Relaxed structures: Pm-3m SrTiO3(110) on F-43m CdTe(110)

3 cells of SrTiO3(110) on 2 of CdTe(110), with [1-11] along [001]; the film is strained by −3.4% and −3.4% in the plane and +2.3% along its normal. The learned potential PET-MAD placed the film on the substrate, for up to three pairs of terminations. DFT then relaxed up to 6 Å on each side of the interface, with the rest of the substrate held and the rest of the film rigid, and the same atoms of each slab alone.

The interface (20 Cd, 63 O, 21 Sr, 20 Te and 21 Ti atoms), relaxed in r2SCAN+rVV10:
145
Lattice="0 6.5269 0 -9.2304 0 0 0 0 56" pbc="T T F"
Te -4.618 5.041 6.972
Te -0.002 5.041 6.972
Cd -6.927 3.733 7.778
Cd -2.311 3.733 7.778
Cd -4.616 6.459 9.392
Cd -0.001 6.459 9.392
Te -6.926 1.579 9.52
Te -2.31 1.579 9.52
Cd -6.923 3.264 11.782
Cd -2.308 3.264 11.782
Te -4.615 4.895 11.782
Te 0 4.895 11.782
Cd -4.615 0 14.09
Cd 0 0 14.09
Te -6.923 1.632 14.09
Te -2.308 1.632 14.09
Cd -6.923 3.264 16.398
Cd -2.308 3.264 16.398
Te -4.615 4.895 16.398
Te 0 4.895 16.398
Cd -4.615 0 18.705
Cd 0 0 18.705
Te -6.923 1.632 18.705
Te -2.308 1.632 18.705
Cd -6.923 3.264 21.013
Cd -2.308 3.264 21.013
Te -4.615 4.895 21.013
Te 0 4.895 21.013
Cd -4.615 0 23.32
Cd 0 0 23.32
Te -6.923 1.632 23.32
Te -2.308 1.632 23.32
Cd -7.013 3.463 25.399
Te -4.578 4.801 25.489
Cd -2.326 3.084 25.816
Te -0.094 4.977 25.755
Cd -9.005 0.618 27.66
Cd -5.026 6.37 27.699
Te -6.656 2.149 27.843
Te -2.538 1.21 27.939
O -8.417 0.768 29.843
O -5.176 5.443 29.774
O -1.919 3.431 30.086
O -4.594 2.891 30.765
O -7.719 4.888 30.792
Ti -2.819 2.175 30.889
Ti -5.944 4.245 30.907
Sr -6.074 0.87 31.016
O -1.517 0.732 31.102
Sr -9.046 2.887 31.064
Sr -3.01 5.308 31.067
Ti -9.066 6.269 31.128
O -3.924 0.769 32.349
O -0.74 4.995 32.334
O -6.828 2.861 32.364
O -5.389 5.08 32.428
O -8.328 0.614 32.516
O -2.382 2.864 32.593
Sr -1.463 0.8 33.849
O -9.175 2.893 33.759
Sr -4.543 2.99 33.83
Ti -1.463 4.049 33.816
O -3.004 5.156 33.789
Ti -4.504 6.305 33.803
O -6.105 0.746 33.93
Ti -7.566 1.915 33.85
Sr -7.585 5.128 33.905
O -3.744 0.806 35.209
O -6.863 2.983 35.227
O -0.662 5.138 35.202
O -8.392 0.814 35.276
O -2.206 2.996 35.297
O -5.287 5.12 35.252
Sr -6.066 0.798 36.653
O -1.451 0.798 36.653
Ti -2.99 1.886 36.653
Sr -9.143 2.974 36.653
O -4.528 2.974 36.653
Ti -6.066 4.062 36.653
O -7.605 5.149 36.653
Sr -2.99 5.149 36.653
Ti -9.143 6.237 36.653
O -8.374 0.798 38.063
O -3.759 0.798 38.063
O -6.836 2.974 38.063
O -2.22 2.974 38.063
O -5.297 5.149 38.063
O -0.682 5.149 38.063
O -6.066 0.798 39.475
Sr -1.451 0.798 39.475
Ti -7.605 1.886 39.475
O -9.143 2.974 39.475
Sr -4.528 2.974 39.475
Ti -1.451 4.062 39.475
Sr -7.605 5.149 39.475
O -2.99 5.149 39.475
Ti -4.528 6.237 39.475
O -8.374 0.798 40.886
O -3.759 0.798 40.886
O -6.836 2.974 40.886
O -2.22 2.974 40.886
O -5.297 5.149 40.886
O -0.682 5.149 40.886
Sr -6.066 0.798 42.297
O -1.451 0.798 42.297
Ti -2.99 1.886 42.297
Sr -9.143 2.974 42.297
O -4.528 2.974 42.297
Ti -6.066 4.062 42.297
O -7.605 5.149 42.297
Sr -2.99 5.149 42.297
Ti -9.143 6.237 42.297
O -8.374 0.798 43.708
O -3.759 0.798 43.708
O -6.836 2.974 43.708
O -2.22 2.974 43.708
O -5.297 5.149 43.708
O -0.682 5.149 43.708
O -6.082 0.777 45.13
Sr -1.437 0.821 45.073
Ti -7.572 1.94 45.133
O -9.159 2.953 45.13
Sr -4.514 2.996 45.073
Ti -1.418 4.115 45.133
O -3.006 5.128 45.13
Sr -7.591 5.172 45.073
Ti -4.495 6.291 45.133
O -8.444 0.696 46.446
O -2.291 2.871 46.446
O -5.368 5.047 46.446
O -3.803 0.737 46.584
O -6.88 2.913 46.584
O -0.726 5.088 46.584
Sr -6.025 0.862 47.862
Sr -9.102 3.037 47.862
Sr -2.948 5.213 47.862
Ti -2.836 2.104 48.015
Ti -5.913 4.28 48.015
Ti -8.989 6.455 48.015
O -1.558 0.646 48.229
O -4.635 2.822 48.229
O -7.712 4.997 48.229
O -8.17 1.091 49.023
O -2.017 3.267 49.023
O -5.093 5.442 49.023

The strained slab of Pm-3m SrTiO3(110) alone (63 O, 21 Sr and 21 Ti atoms), relaxed in r2SCAN+rVV10:
105
Lattice="0 6.5269 0 -9.2304 0 0 0 0 33.6" pbc="T T F"
O -8.192 1.073 7.261
O -2.038 3.248 7.261
O -5.115 5.424 7.261
O -1.58 0.633 8.058
O -4.657 2.809 8.06
O -7.734 4.984 8.059
Ti -2.86 2.086 8.264
Ti -5.937 4.262 8.264
Ti -9.014 6.438 8.263
Sr -6.045 0.845 8.404
Sr -9.122 3.021 8.403
Sr -2.968 5.196 8.403
O -3.822 0.725 9.682
O -6.899 2.901 9.682
O -0.745 5.077 9.683
O -8.467 0.684 9.838
O -2.313 2.859 9.838
O -5.391 5.035 9.838
O -6.106 0.759 11.139
Ti -7.586 1.93 11.138
O -9.183 2.935 11.14
Ti -1.432 4.106 11.138
O -3.03 5.11 11.139
Ti -4.509 6.281 11.138
Sr -1.456 0.809 11.193
Sr -4.532 2.985 11.193
Sr -7.609 5.16 11.193
O -3.765 0.806 12.537
O -6.842 2.982 12.537
O -0.689 5.158 12.537
O -8.378 0.81 12.598
O -2.224 2.986 12.598
O -5.301 5.161 12.598
Sr -6.072 0.808 13.974
O -1.456 0.808 13.974
Ti -2.995 1.896 13.974
Sr -9.148 2.984 13.974
O -4.533 2.984 13.974
Ti -6.072 4.072 13.974
O -7.61 5.16 13.974
Sr -2.995 5.16 13.974
Ti -9.148 6.247 13.974
O -8.379 0.808 15.385
O -3.764 0.808 15.385
O -6.841 2.984 15.385
O -2.226 2.984 15.385
O -5.302 5.16 15.385
O -0.687 5.16 15.385
O -6.072 0.808 16.796
Sr -1.456 0.808 16.796
Ti -7.61 1.896 16.796
O -9.148 2.984 16.796
Sr -4.533 2.984 16.796
Ti -1.456 4.072 16.796
Sr -7.61 5.16 16.796
O -2.995 5.16 16.796
Ti -4.533 6.247 16.796
O -8.379 0.808 18.207
O -3.764 0.808 18.207
O -6.841 2.984 18.207
O -2.226 2.984 18.207
O -5.302 5.16 18.207
O -0.687 5.16 18.207
Sr -6.072 0.808 19.619
O -1.456 0.808 19.619
Ti -2.995 1.896 19.619
Sr -9.148 2.984 19.619
O -4.533 2.984 19.619
Ti -6.072 4.072 19.619
O -7.61 5.16 19.619
Sr -2.995 5.16 19.619
Ti -9.148 6.247 19.619
O -8.379 0.808 21.03
O -3.764 0.808 21.03
O -6.841 2.984 21.03
O -2.226 2.984 21.03
O -5.302 5.16 21.03
O -0.687 5.16 21.03
Sr -1.443 0.831 22.395
Sr -4.519 3.006 22.395
Sr -7.596 5.182 22.395
O -6.088 0.787 22.451
Ti -7.577 1.95 22.455
O -9.164 2.963 22.451
Ti -1.423 4.125 22.455
O -3.011 5.138 22.451
Ti -4.5 6.301 22.455
O -8.45 0.706 23.767
O -2.296 2.881 23.767
O -5.373 5.057 23.767
O -3.808 0.747 23.905
O -6.885 2.923 23.905
O -0.731 5.098 23.905
Sr -6.03 0.872 25.184
Sr -9.107 3.047 25.184
Sr -2.953 5.223 25.184
Ti -2.841 2.114 25.337
Ti -5.918 4.29 25.337
Ti -8.995 6.465 25.337
O -1.563 0.656 25.551
O -4.64 2.832 25.551
O -7.717 5.008 25.551
O -8.175 1.101 26.345
O -2.022 3.277 26.345
O -5.099 5.452 26.345
